Relaxed structures: P42/mnm MgF2(110) on F-43m CuI(110)

4 cells of MgF2(110) on 3 of CuI(110), with [001] along [001]; the film is strained by −1.1% and −2.1% in the plane and +0.6% along its normal. The learned potential PET-MAD placed the film on the substrate, for up to three pairs of terminations. DFT then relaxed up to 6 Å on each side of the interface, with the rest of the substrate held and the rest of the film rigid, and the same atoms of each slab alone.

The interface (27 Cu, 96 F, 27 I and 48 Mg atoms), relaxed in r2SCAN+rVV10:
198
Lattice="0 5.9851 0 -12.6964 0 0 0 0 51.84" pbc="T T F"
I -10.597 1.431 6.715
I -6.365 1.431 6.715
I -2.132 1.431 6.715
Cu -8.482 0.667 7.906
Cu -4.25 0.667 7.906
Cu -0.018 0.667 7.906
Cu -10.559 2.717 8.897
Cu -6.327 2.717 8.897
Cu -2.095 2.717 8.897
I -12.683 4.346 9.029
I -8.451 4.346 9.029
I -4.219 4.346 9.029
Cu -12.69 5.941 11.03
Cu -8.458 5.941 11.03
Cu -4.226 5.941 11.03
I -10.576 1.448 11.152
I -6.344 1.448 11.152
I -2.112 1.448 11.152
Cu -10.58 2.993 13.226
Cu -6.348 2.993 13.226
Cu -2.116 2.993 13.226
I -8.464 4.489 13.226
I -4.232 4.489 13.226
I 0 4.489 13.226
Cu -8.464 0 15.342
Cu -4.232 0 15.342
Cu 0 0 15.342
I -10.58 1.496 15.342
I -6.348 1.496 15.342
I -2.116 1.496 15.342
Cu -10.58 2.993 17.458
Cu -6.348 2.993 17.458
Cu -2.116 2.993 17.458
I -8.464 4.489 17.458
I -4.232 4.489 17.458
I 0 4.489 17.458
I -2.105 1.389 19.416
I -10.511 1.409 19.545
I -6.441 1.43 19.546
Cu -4.28 0.03 19.685
Cu -8.471 5.758 19.74
Cu -12.638 5.957 19.73
Cu -2.361 2.837 21.551
I -0.05 4.235 21.611
I -4.344 4.419 21.682
Cu -10.704 2.66 21.797
Cu -6.308 2.728 21.772
I -8.51 4.297 21.864
Cu -4.272 1.072 22.199
Cu -12.488 0.713 22.334
I -2.034 1.247 23.474
Cu -8.391 0.153 23.673
I -10.639 1.341 23.999
I -6.18 1.397 23.974
F -8.436 2.631 26.122
F -8.418 5.652 26.054
F -2.09 2.666 26.187
F -2.07 5.634 26.168
Mg -8.427 1.149 27.304
F -4.048 1.146 27.337
Mg -2.08 1.155 27.313
F -0.111 1.153 27.334
Mg -8.427 4.141 27.256
F -6.467 4.149 27.283
Mg -2.079 4.15 27.331
F -10.388 4.155 27.283
F -10.373 1.132 27.405
F -6.481 1.137 27.398
F -4.046 4.142 27.358
F -0.113 4.136 27.356
Mg -11.589 2.643 27.506
Mg -5.259 2.642 27.503
Mg -11.615 5.637 27.53
Mg -5.248 5.636 27.531
F -2.08 2.643 28.732
F -8.429 2.662 28.693
F -8.426 5.618 28.671
F -2.078 5.646 28.727
F -11.597 2.649 29.434
F -5.26 2.648 29.433
F -11.606 5.631 29.445
F -5.257 5.631 29.446
Mg -11.603 1.149 30.747
F -9.686 1.145 30.697
F -7.174 1.146 30.698
Mg -5.256 1.149 30.747
F -3.343 1.148 30.722
F -0.821 1.148 30.723
Mg -8.43 2.645 30.675
Mg -2.082 2.643 30.692
F -9.689 4.141 30.708
F -7.171 4.14 30.709
F -3.34 4.141 30.722
F -0.823 4.14 30.722
Mg -8.429 5.633 30.669
Mg -2.081 5.638 30.692
Mg -11.606 4.138 30.753
Mg -5.254 4.138 30.752
F -11.604 2.643 32.019
F -5.256 2.643 32.019
F -11.604 5.636 32.019
F -5.256 5.636 32.019
F -8.43 2.644 32.696
F -2.081 2.644 32.696
F -8.43 5.636 32.696
F -2.081 5.636 32.696
F -10.348 1.145 33.988
Mg -8.429 1.147 33.989
F -4 1.145 33.988
Mg -2.081 1.147 33.989
F -6.51 1.151 33.99
F -0.162 1.151 33.99
Mg -11.603 2.645 33.989
Mg -5.255 2.645 33.989
F -10.348 4.138 33.988
Mg -8.429 4.14 33.989
F -6.51 4.144 33.99
F -4 4.138 33.988
Mg -2.081 4.14 33.989
F -0.162 4.144 33.99
Mg -11.603 5.637 33.989
Mg -5.255 5.637 33.989
F -8.43 2.643 35.282
F -2.082 2.643 35.282
F -8.43 5.636 35.282
F -2.082 5.636 35.282
F -11.604 2.644 35.959
F -5.255 2.644 35.959
F -11.604 5.636 35.959
F -5.255 5.636 35.959
Mg -11.603 1.147 37.252
F -7.174 1.145 37.251
Mg -5.255 1.147 37.252
F -0.826 1.145 37.251
F -9.684 1.151 37.254
F -3.336 1.151 37.254
Mg -8.429 2.645 37.252
Mg -2.081 2.645 37.252
Mg -11.603 4.14 37.252
F -9.684 4.144 37.254
F -7.174 4.138 37.251
Mg -5.255 4.14 37.252
F -3.336 4.144 37.254
F -0.826 4.138 37.251
Mg -8.429 5.637 37.252
Mg -2.081 5.637 37.252
F -11.604 2.643 38.545
F -5.256 2.643 38.545
F -11.604 5.636 38.545
F -5.256 5.636 38.545
F -8.43 2.644 39.222
F -2.081 2.644 39.222
F -8.43 5.636 39.222
F -2.081 5.636 39.222
F -10.345 1.147 40.529
Mg -8.43 1.147 40.479
F -6.516 1.147 40.529
F -3.996 1.147 40.529
Mg -2.082 1.147 40.479
F -0.167 1.147 40.529
F -10.345 4.139 40.529
Mg -8.43 4.14 40.479
F -6.516 4.139 40.529
F -3.996 4.139 40.529
Mg -2.082 4.14 40.479
F -0.167 4.139 40.529
Mg -11.604 2.643 40.571
Mg -5.256 2.643 40.571
Mg -11.604 5.636 40.571
Mg -5.256 5.636 40.571
F -8.427 2.643 41.786
F -2.079 2.643 41.786
F -8.427 5.636 41.786
F -2.079 5.636 41.786
F -11.604 2.644 42.551
F -5.256 2.644 42.551
F -11.604 5.637 42.551
F -5.256 5.637 42.551
Mg -8.429 2.644 43.689
Mg -2.081 2.644 43.689
Mg -8.429 5.637 43.689
Mg -2.081 5.637 43.689
F -9.637 1.147 43.91
F -7.221 1.148 43.92
F -3.289 1.147 43.91
F -0.872 1.148 43.92
F -9.637 4.14 43.91
F -7.221 4.141 43.92
F -3.289 4.14 43.91
F -0.872 4.141 43.92
Mg -11.603 1.15 43.972
Mg -5.255 1.15 43.972
Mg -11.603 4.143 43.972
Mg -5.255 4.143 43.972
F -11.604 2.646 45.136
F -5.256 2.646 45.136
F -11.604 5.638 45.136
F -5.256 5.638 45.136

The strained slab of P42/mnm MgF2(110) alone (96 F and 48 Mg atoms), relaxed in r2SCAN+rVV10:
144
Lattice="0 5.9851 0 -12.6964 0 0 0 0 33.6" pbc="T T F"
F -8.403 2.636 7.284
F -2.055 2.636 7.284
F -8.402 5.628 7.284
F -2.053 5.629 7.284
Mg -8.44 1.139 8.431
Mg -2.092 1.14 8.431
Mg -8.441 4.132 8.431
Mg -2.092 4.132 8.431
F -10.409 1.139 8.466
F -4.062 1.139 8.466
F -10.41 4.132 8.466
F -4.061 4.133 8.466
F -6.478 1.14 8.557
F -0.13 1.14 8.558
F -6.478 4.132 8.558
F -0.129 4.132 8.558
Mg -11.612 2.635 8.719
Mg -5.264 2.636 8.719
Mg -11.613 5.628 8.719
Mg -5.265 5.628 8.719
F -8.473 2.636 9.867
F -2.125 2.636 9.867
F -8.471 5.629 9.867
F -2.124 5.629 9.867
F -11.586 2.636 10.63
F -5.239 2.636 10.63
F -11.587 5.629 10.63
F -5.239 5.629 10.63
Mg -8.436 2.636 11.844
Mg -2.088 2.636 11.844
Mg -8.436 5.629 11.844
Mg -2.088 5.629 11.844
Mg -11.605 1.14 11.936
F -9.691 1.14 11.905
F -7.173 1.14 11.874
Mg -5.257 1.14 11.936
F -3.343 1.14 11.905
F -0.825 1.14 11.874
Mg -11.605 4.132 11.936
F -9.691 4.133 11.905
F -7.173 4.132 11.874
Mg -5.257 4.132 11.936
F -3.343 4.133 11.905
F -0.825 4.133 11.875
F -11.61 2.636 13.198
F -5.262 2.636 13.198
F -11.61 5.629 13.198
F -5.262 5.629 13.198
F -8.436 2.636 13.875
F -2.087 2.636 13.875
F -8.436 5.629 13.875
F -2.087 5.629 13.875
F -10.354 1.138 15.167
Mg -8.435 1.14 15.168
F -6.516 1.144 15.169
F -4.006 1.138 15.167
Mg -2.087 1.14 15.168
F -0.168 1.144 15.169
Mg -11.609 2.638 15.168
Mg -5.261 2.638 15.168
F -10.354 4.131 15.167
Mg -8.435 4.133 15.168
F -6.516 4.136 15.169
F -4.006 4.131 15.167
Mg -2.087 4.133 15.168
F -0.168 4.136 15.169
Mg -11.609 5.63 15.168
Mg -5.261 5.63 15.168
F -8.436 2.636 16.461
F -2.088 2.636 16.461
F -8.436 5.629 16.461
F -2.088 5.629 16.461
F -11.61 2.636 17.138
F -5.261 2.636 17.138
F -11.61 5.629 17.138
F -5.261 5.629 17.138
Mg -11.609 1.14 18.431
F -9.691 1.144 18.433
F -7.18 1.138 18.43
Mg -5.261 1.14 18.431
F -3.342 1.144 18.433
F -0.832 1.138 18.43
Mg -8.435 2.638 18.431
Mg -2.087 2.638 18.431
Mg -11.609 4.133 18.431
F -9.691 4.136 18.433
F -7.18 4.131 18.43
Mg -5.261 4.133 18.431
F -3.342 4.136 18.433
F -0.832 4.131 18.43
Mg -8.435 5.63 18.431
Mg -2.087 5.63 18.431
F -11.61 2.636 19.724
F -5.262 2.636 19.724
F -11.61 5.629 19.724
F -5.262 5.629 19.724
F -8.436 2.636 20.401
F -2.087 2.636 20.401
F -8.436 5.629 20.401
F -2.087 5.629 20.401
F -10.351 1.14 21.708
Mg -8.436 1.14 21.658
F -6.521 1.139 21.708
F -4.002 1.14 21.708
Mg -2.087 1.14 21.658
F -0.173 1.139 21.708
Mg -11.61 2.636 21.75
Mg -5.262 2.636 21.75
F -10.351 4.132 21.708
Mg -8.436 4.133 21.658
F -6.521 4.132 21.708
F -4.002 4.132 21.708
Mg -2.087 4.133 21.658
F -0.173 4.132 21.708
Mg -11.61 5.629 21.75
Mg -5.262 5.629 21.75
F -8.433 2.636 22.965
F -2.085 2.636 22.965
F -8.433 5.629 22.965
F -2.085 5.629 22.965
F -11.61 2.637 23.73
F -5.262 2.637 23.73
F -11.61 5.63 23.73
F -5.262 5.63 23.73
Mg -8.435 2.637 24.868
Mg -2.087 2.637 24.868
Mg -8.435 5.63 24.868
Mg -2.087 5.63 24.868
F -9.643 1.14 25.089
F -7.227 1.141 25.099
F -3.295 1.14 25.089
F -0.878 1.141 25.099
F -9.643 4.133 25.089
F -7.227 4.133 25.099
F -3.295 4.133 25.089
F -0.878 4.133 25.099
Mg -11.609 1.143 25.151
Mg -5.261 1.143 25.151
Mg -11.609 4.135 25.151
Mg -5.261 4.135 25.151
F -11.61 2.638 26.315
F -5.262 2.638 26.315
F -11.61 5.631 26.315
F -5.262 5.631 26.315
